Relaxed crystal structures

ScCu (Pm-3m), relaxed in r2SCAN:
{"group": "Pm-3m", "cell": {"a": 3.236}, "sites": [["Sc", "1a", 0, 0, 0], ["Cu", "1b", 0.5, 0.5, 0.5]]}

ZrCu (Pm-3m), no spin, relaxed in r2SCAN:
{"group": "Pm-3m", "cell": {"a": 3.254}, "sites": [["Zr", "1a", 0, 0, 0], ["Cu", "1b", 0.5, 0.5, 0.5]]}

Cu3Au (Pm-3m), relaxed in r2SCAN:
{"group": "Pm-3m", "cell": {"a": 3.734}, "sites": [["Au", "1a", 0, 0, 0], ["Cu", "3c", 0, 0.5, 0.5]]}

CuBe (Pm-3m), relaxed in r2SCAN:
{"group": "Pm-3m", "cell": {"a": 2.673}, "sites": [["Be", "1a", 0, 0, 0], ["Cu", "1b", 0.5, 0.5, 0.5]]}

NiBe (Pm-3m), no spin, relaxed in r2SCAN:
{"group": "Pm-3m", "cell": {"a": 2.588}, "sites": [["Be", "1a", 0, 0, 0], ["Ni", "1b", 0.5, 0.5, 0.5]]}

MgCu (Pm-3m), relaxed in r2SCAN:
{"group": "Pm-3m", "cell": {"a": 3.119}, "sites": [["Mg", "1a", 0, 0, 0], ["Cu", "1b", 0.5, 0.5, 0.5]]}

PtCu3 (Pm-3m), relaxed in r2SCAN:
{"group": "Pm-3m", "cell": {"a": 3.684}, "sites": [["Pt", "1a", 0, 0, 0], ["Cu", "3c", 0, 0.5, 0.5]]}
